Relaxed surfaces of Al2Mg2B6O (R-3m)

Miller indices refer to the conventional cell with roughly a = 3.0 Å, c = 37.4 Å. A slab's termination, or an adsorbate's site, needn't be the most stable one. Unless it was free, the lattice is the bulk crystal's, which may come from another functional.

A (0001) slab (4 Al, 12 B, 4 Mg and 2 O atoms), relaxed in r2SCAN with the first 10 atoms held:
22
Lattice="3.0087 0 0 0 5.2111 0 0 0 26.7789" pbc="T T F"
B 0 0 11.425
B 1.504 2.606 11.425
B 1.504 0.869 11.458
B 0 3.474 11.458
Al 0 1.737 12.974
Al 1.504 4.343 12.974
B 0 0 14.638
B 1.504 0.869 14.626
B 1.504 2.606 14.638
B 0 3.474 14.626
Mg 0 5.081 7.335
O 1.504 0.778 8.316
O 0 3.593 8.543
Mg 0 1.816 9.291
Mg 1.504 4.329 9.592
Al 0 1.746 16.311
Al 1.504 4.35 16.345
B 0 0.008 17.818
B 1.504 0.862 17.841
B 1.504 2.634 17.839
B 0 3.486 17.813
Mg 0 1.751 19.557

A (0001) slab (2 Al, 6 B, 2 Mg and 1 O atoms), relaxed in r2SCAN with the first 5 atoms held:
11
Lattice="3.0087 0 0 -1.5043 2.6056 0 0 0 25.1261" pbc="T T F"
B 0 1.737 10.34
B 0 0 10.372
Mg 1.504 0.869 12.153
O 0 1.737 13.395
Mg 0 0 14.638
B 0 0 7.217
B 0 1.737 7.254
Al 1.504 0.869 8.733
B 1.504 0.869 16.421
B 0 1.737 16.474
Al 0 0 18.011

A (0 1 -1 11) slab (10 Al, 30 B, 10 Mg and 5 O atoms), relaxed in r2SCAN:
55
Lattice="3.0087 0 0 1.5043 15.7003 0 0 0 23.5126" pbc="T T F"
B 1.504 6.523 7.258
B 3.009 2.508 7.406
Al 1.504 4.156 7.443
Al 3.009 0.099 7.542
Mg 3.009 8.597 7.528
B 3.009 6.065 7.615
O 1.504 10.05 7.636
B 3.009 14.162 7.55
Mg 3.009 11.583 7.722
B 1.504 1.963 7.988
B 1.504 13.537 8.089
B 3.009 5.06 9.182
B 1.504 0.89 9.369
B 1.504 12.449 9.511
Al 3.009 2.726 9.648
Mg 1.504 7.006 9.636
O 3.009 8.461 9.696
B 1.504 4.549 9.816
Mg 1.504 9.973 9.762
Al 3.009 14.215 9.769
B 3.009 0.377 10.052
B 3.009 11.896 10.183
B 1.504 3.5 11.247
B 1.504 14.999 11.4
B 3.009 10.858 11.588
Al 1.504 1.201 11.695
Mg 3.009 5.406 11.667
O 1.504 6.902 11.756
Mg 3.009 8.399 11.846
Al 1.504 12.604 11.818
B 3.009 2.947 11.925
B 3.009 14.506 12.113
B 1.504 10.305 12.266
B 3.009 1.909 13.33
B 3.009 13.428 13.461
B 1.504 9.255 13.696
Al 1.504 15.29 13.743
Mg 1.504 3.832 13.751
O 3.009 5.343 13.817
Mg 1.504 6.799 13.877
Al 3.009 11.078 13.864
B 1.504 1.356 14.001
B 1.504 12.915 14.143
B 3.009 8.745 14.33
B 1.504 0.268 15.423
B 1.504 11.842 15.524
Mg 3.009 2.221 15.79
O 1.504 3.755 15.876
B 3.009 7.74 15.897
Mg 3.009 5.207 15.984
Al 3.009 13.706 15.971
B 1.504 15.343 15.962
Al 1.504 9.649 16.069
B 3.009 11.297 16.107
B 1.504 7.282 16.254

A (10-17) slab (10 Al, 30 B, 10 Mg and 5 O atoms), relaxed in r2SCAN:
55
Lattice="3.0087 0 0 -1.5043 13.8631 0 0 0 26.3666" pbc="T T F"
Mg 0 3.942 7.208
B 1.504 5.842 7.329
B 0 6.246 7.875
Al 1.504 8.035 7.986
B 0 9.616 8.27
O 1.504 3.08 8.481
Al 0 11.873 8.785
B 1.504 10.04 8.948
B 1.504 13.427 9.093
Mg 0 2.032 9.434
B 0 6.907 9.538
Mg 1.504 4.801 9.599
B 1.504 0.061 9.744
B 1.504 7.181 10.339
Al 0 8.977 10.477
B 1.504 10.768 10.543
O 0 4.148 10.865
B 1.504 0.96 11.29
B 0 11.165 11.283
Al 1.504 13.012 11.272
Mg 0 5.955 11.91
B 1.504 7.954 11.92
B 0 1.323 12.069
Mg 1.504 3.337 12.056
B 0 8.315 12.721
Al 1.504 10.075 12.808
B 0 11.952 12.803
O 1.504 5.218 13.183
Al 1.504 0.36 13.558
B 0 2.12 13.646
B 1.504 12.346 13.564
Mg 1.504 7.098 14.311
B 0 9.112 14.297
B 1.504 2.481 14.447
Mg 0 4.48 14.456
B 1.504 9.475 15.077
Al 0 11.286 15.095
B 1.504 13.133 15.084
O 0 6.287 15.501
B 0 13.53 15.824
Al 0 1.458 15.89
B 1.504 3.254 16.028
B 1.504 10.374 16.623
B 0 3.528 16.829
Mg 1.504 5.634 16.768
Mg 0 8.403 16.932
B 0 10.871 17.273
B 1.504 0.395 17.419
Al 1.504 12.425 17.582
O 1.504 7.355 17.885
B 0 0.819 18.097
Al 1.504 2.4 18.381
B 0 4.189 18.492
B 1.504 4.593 19.038
Mg 0 6.493 19.159

A (01-18) slab (10 Al, 30 B, 10 Mg and 5 O atoms), relaxed in r2SCAN with the first 22 atoms held:
55
Lattice="3.0087 0 0 0 14.2654 0 0 0 25.7501" pbc="T T F"
B 0 2.416 10.999
B 0 6.039 11.031
Al 1.504 4.292 11.051
Al 0 0.126 11.711
B 1.504 12.645 11.732
B 1.504 2.002 11.763
Mg 1.504 10.215 12.366
O 0 8.707 12.519
B 0 12.193 12.474
B 0 5.221 12.564
Mg 1.504 7.199 12.672
B 1.504 1.146 13.275
Al 0 3.023 13.327
B 1.504 4.769 13.306
B 0 0.733 14.039
B 0 11.376 14.007
Al 1.504 13.122 13.987
Mg 0 8.946 14.641
B 1.504 10.924 14.75
B 1.504 3.952 14.839
O 1.504 7.438 14.795
Mg 0 5.93 14.948
B 1.504 0.926 7.312
Al 0 2.547 7.32
Mg 1.504 12.695 7.814
B 0 0.424 7.905
Mg 1.504 9.71 7.957
O 0 11.257 7.955
B 0 7.775 8.148
B 1.504 3.797 8.745
Al 0 5.564 8.743
B 1.504 7.299 8.666
Al 1.504 1.377 9.529
B 0 3.317 9.471
B 0 13.857 9.465
Mg 0 11.429 10.049
B 1.504 13.442 10.202
B 1.504 6.452 10.28
O 1.504 9.976 10.278
Mg 0 8.517 10.398
B 0 14.14 15.524
B 0 3.516 15.574
Al 1.504 1.709 15.654
B 1.504 13.775 16.252
B 1.504 10.157 16.431
Al 0 11.865 16.377
B 0 9.642 16.889
Mg 1.504 7.685 16.972
O 0 6.169 17.057
B 0 2.769 17.172
Mg 1.504 4.76 17.227
B 1.504 2.396 17.855
B 1.504 13.059 17.868
B 0 13.133 18.33
Al 0 1.026 18.513
